Relaxed surfaces of ZnSe2 (Pa-3)

Miller indices refer to the conventional cell with roughly a = 6.3 Å. A slab's termination, or an adsorbate's site, needn't be the most stable one. Unless it was free, the lattice is the bulk crystal's, which may come from another functional.

A (100) slab (16 Se and 8 Zn atoms), relaxed in r2SCAN+rVV10 with the first 12 atoms held:
24
Lattice="6.2733 0 0 0 6.2733 0 0 0 24.7151" pbc="T T F"
Se 2.454 2.454 10.107
Se 0.683 5.591 10.107
Zn 3.137 0 10.789
Zn 0 3.137 10.789
Se 5.591 0.683 11.472
Se 3.819 3.819 11.472
Se 2.454 0.683 13.243
Se 0.683 3.819 13.243
Zn 0 0 13.926
Zn 3.137 3.137 13.926
Se 5.591 2.454 14.608
Se 3.819 5.591 14.608
Se 2.479 0.849 6.849
Se 0.658 3.985 6.849
Zn 0.237 0.111 7.8
Zn 2.899 3.247 7.8
Se 5.586 2.541 8.188
Se 3.824 5.677 8.188
Se 2.45 2.541 16.527
Se 0.687 5.677 16.527
Zn 3.374 0.111 16.915
Zn 6.036 3.247 16.915
Se 5.616 0.849 17.866
Se 3.794 3.985 17.866

A (210) slab (32 Se and 16 Zn atoms), relaxed in r2SCAN+rVV10:
48
Lattice="6.2733 0 0 0 14.0275 0 0 0 25.162" pbc="T T F"
Se 0.786 4.056 7.261
Se 3.483 12.029 7.505
Se 3.632 1.689 7.808
Zn 5.729 12.336 7.942
Se 5.54 8.684 7.957
Se 2.784 3.844 8.446
Zn 5.825 2.48 8.482
Zn 3.367 9.756 8.622
Se 0.702 10.438 8.657
Se 0.661 0.228 8.827
Se 2.389 7.301 8.815
Zn 3.219 13.676 9.381
Zn 0.035 7.246 9.87
Se 3.784 6.63 10.609
Se 5.516 13.663 10.66
Se 5.454 3.274 10.871
Se 3.822 10.255 11.009
Zn 0.008 11.184 11.173
Zn 2.97 4.183 11.289
Se 0.577 5.125 11.372
Se 2.438 12.127 11.421
Se 2.39 1.703 11.561
Se 0.651 8.726 11.785
Zn 3.178 8.231 12.53
Zn 0.041 1.588 12.632
Se 3.788 1.093 13.377
Se 5.527 8.116 13.601
Se 5.575 11.72 13.741
Se 3.714 4.694 13.79
Zn 6.107 5.637 13.873
Zn 3.145 12.663 13.989
Se 0.685 13.592 14.153
Se 2.317 6.545 14.291
Se 2.379 10.183 14.502
Se 0.647 3.19 14.553
Zn 3.171 2.574 15.292
Zn 0.083 10.171 15.781
Se 5.525 2.518 16.347
Se 3.797 9.591 16.335
Zn 0.23 0.063 16.54
Se 3.839 13.409 16.505
Se 5.921 5.975 16.716
Zn 2.689 7.339 16.68
Se 2.403 1.135 17.205
Zn 2.592 11.51 17.22
Se 0.495 8.131 17.354
Se 0.347 11.817 17.657
Se 3.923 5.763 17.901

A (511) slab (72 Se and 36 Zn atoms), relaxed in r2SCAN+rVV10 with the first 49 atoms held:
108
Lattice="8.8718 0 0 4.4359 23.0495 0 0 0 27.5894" pbc="T T F"
Se 8.872 17.817 11.536
Se 2.218 10.932 11.643
Se 3.183 5.363 11.799
Se 3.471 16.888 11.799
Zn 4.436 7.683 11.852
Zn 8.872 7.683 11.852
Se 5.688 10.003 11.906
Zn 6.654 19.208 11.852
Zn 11.09 19.208 11.852
Se 9.837 21.528 11.906
Se 6.654 4.434 12.062
Se 4.436 20.599 12.168
Se 4.436 13.548 12.744
Se 6.654 6.664 12.85
Se 7.619 1.095 13.006
Se 7.906 12.62 13.006
Zn 4.436 3.415 13.06
Zn 8.872 3.415 13.06
Se 1.253 5.735 13.113
Zn 6.654 14.94 13.06
Zn 11.09 14.94 13.06
Se 5.401 17.26 13.113
Se 2.218 0.166 13.269
Se 8.872 16.331 13.376
Se 8.872 9.28 13.951
Se 2.218 2.395 14.057
Se 3.471 8.351 14.214
Se 7.619 19.876 14.214
Se 5.688 1.466 14.32
Zn 2.218 10.671 14.267
Zn 6.654 10.671 14.267
Se 9.837 12.991 14.32
Zn 4.436 22.196 14.267
Zn 8.872 22.196 14.267
Se 11.09 18.947 14.477
Se 4.436 12.062 14.583
Se 4.436 5.012 15.158
Se 11.09 21.176 15.265
Se 7.906 4.083 15.421
Se 3.183 15.607 15.421
Zn 2.218 6.403 15.474
Zn 6.654 6.403 15.474
Se 5.401 8.723 15.527
Zn 4.436 17.927 15.474
Zn 8.872 17.927 15.474
Se 5.688 20.247 15.527
Se 6.654 14.679 15.684
Se 8.872 7.794 15.79
Se 8.872 0.743 16.366
Se 12.067 22.031 6.922
Se 6.725 21.316 7.228
Se 2.354 0.527 7.935
Zn 8.862 0.767 7.909
Se 7.78 18.053 8.145
Se 10.115 22.551 8.164
Se 11.278 17.099 8.371
Zn 8.782 20.4 8.53
Zn 4.652 20.584 8.521
Se 11.193 19.326 9.187
Se 3.263 13.728 9.286
Se 7.828 2.34 9.354
Se 5.787 18.389 9.401
Se 6.777 12.828 9.552
Zn 9.158 16.361 9.557
Zn 4.37 15.996 9.662
Se 6.721 15.094 10.292
Se 4.46 22.161 10.432
Zn 6.326 0.539 10.527
Se 7.587 9.504 10.513
Zn 2.405 0.72 10.591
Se 0.9 2.809 10.619
Se 10.174 14.179 10.559
Se 7.85 21.174 10.704
Se 4.432 2.055 10.819
Se 2.256 8.685 10.794
Zn 4.652 12.126 10.756
Zn 8.753 11.747 10.87
Zn 8.776 13.549 16.423
Zn 2.415 2.313 16.492
Se 6.697 16.929 16.461
Zn 6.522 1.922 16.552
Se 7.365 11.436 16.674
Se 10.084 15.98 16.698
Se 0.973 4.46 16.807
Se 7.927 22.969 16.819
Se 2.318 10.536 16.99
Zn 4.505 13.937 16.992
Se 4.532 3.59 17.087
Se 10.975 12.86 17.47
Se 8.991 19.686 17.641
Zn 11.287 21.063 17.705
Zn 6.568 20.854 17.755
Se 3.595 18.627 17.957
Se 5.474 0.215 18.114
Zn 9.072 10.514 18.078
Se 5.542 12.016 18.346
Se 4.508 22.365 18.283
Zn 7.078 17.091 18.919
Zn 10.896 16.545 18.994
Se 4.276 15.341 19.135
Se 5.545 19.024 19.273
Se 9.138 18.295 19.547
Zn 7.32 12.81 19.692
Zn 10.636 12.94 19.954
Se 7.497 15.104 20.332
Se 8.969 11.225 20.366
Se 4.129 13.352 20.46
Se 9.842 15.114 20.808

A (201) slab (32 Se and 16 Zn atoms), relaxed in r2SCAN+rVV10 with the first 20 atoms held:
48
Lattice="6.2733 0 0 0 14.0275 0 0 0 24.7331" pbc="T T F"
Zn 3.137 0 10.262
Zn 0 7.014 10.262
Se 5.591 13.112 10.568
Se 0.683 9.514 10.749
Se 3.819 7.319 11.178
Se 2.454 3.721 11.36
Zn 0 2.805 11.665
Zn 3.137 9.819 11.665
Se 3.819 1.89 11.97
Se 2.454 12.319 12.152
Se 5.591 10.125 12.581
Se 0.683 6.527 12.763
Zn 3.137 5.611 13.068
Zn 0 12.625 13.068
Se 5.591 4.695 13.373
Se 0.683 1.097 13.555
Se 3.819 12.93 13.984
Se 2.454 9.332 14.165
Zn 3.137 1.403 14.471
Zn 0 8.416 14.471
Se 1.236 13.801 6.647
Se 0.701 9.415 7.127
Se 4.091 2.072 7.366
Se 5.446 7.66 7.686
Zn 0.173 1.569 7.825
Se 3.294 13.851 7.757
Se 0.896 3.934 7.884
Zn 3.108 8.696 8.105
Zn 5.877 10.685 8.892
Zn 3.197 3.838 8.992
Se 3.53 10.779 9.185
Se 2.476 6.637 9.345
Se 5.665 4.507 9.667
Se 0.715 0.94 10.142
Se 3.852 7.476 14.591
Se 2.528 3.909 15.066
Se 5.612 1.779 15.388
Se 0.393 11.665 15.548
Zn 0.061 4.578 15.741
Zn 2.74 11.759 15.841
Zn 6.245 13.748 16.628
Se 4.032 4.483 16.849
Zn 3.31 6.848 16.908
Se 2.309 0.757 17.047
Se 0.157 8.593 16.976
Se 0.954 6.345 17.367
Se 3.838 13.029 17.606
Se 4.372 8.643 18.086
